Relaxed surfaces of Mg2Bi2Te5 (P-3m1)

Miller indices refer to the conventional cell with roughly a = 4.3 Å, c = 17.0 Å. A slab's termination, or an adsorbate's site, needn't be the most stable one. Unless it was free, the lattice is the bulk crystal's, which may come from another functional.

A (0001) slab (2 Bi, 2 Mg and 5 Te atoms), relaxed in r2SCAN+rVV10:
9
Lattice="4.3087 0 0 -2.1544 3.7314 0 0 0 28.8049" pbc="T T F"
Te 2.154 1.244 7.249
Bi 0 0 8.978
Te 0 2.488 11.102
Mg 2.154 1.244 12.712
Te 0 0 14.402
Mg 0 2.488 16.093
Te 2.154 1.244 17.703
Bi 0 0 19.827
Te 0 2.488 21.556

A (0001) slab (4 Bi, 4 Mg and 10 Te atoms), relaxed in r2SCAN+rVV10 with the first 10 atoms held:
18
Lattice="4.3087 0 0 -2.1544 3.7314 0 0 0 45.9326" pbc="T T F"
Te 0 0 14.402
Mg 0 2.488 16.094
Te 2.154 1.244 17.714
Bi 0 0 19.82
Te 0 2.488 21.575
Te 2.154 1.244 24.358
Bi 0 0 26.112
Te 0 2.488 28.219
Mg 2.154 1.244 29.838
Te 0 0 31.53
Te 2.154 1.244 7.249
Bi 0 0 8.978
Te 0 2.488 11.102
Mg 2.154 1.244 12.712
Mg 0 2.488 33.221
Te 2.154 1.244 34.831
Bi 0 0 36.955
Te 0 2.488 38.684
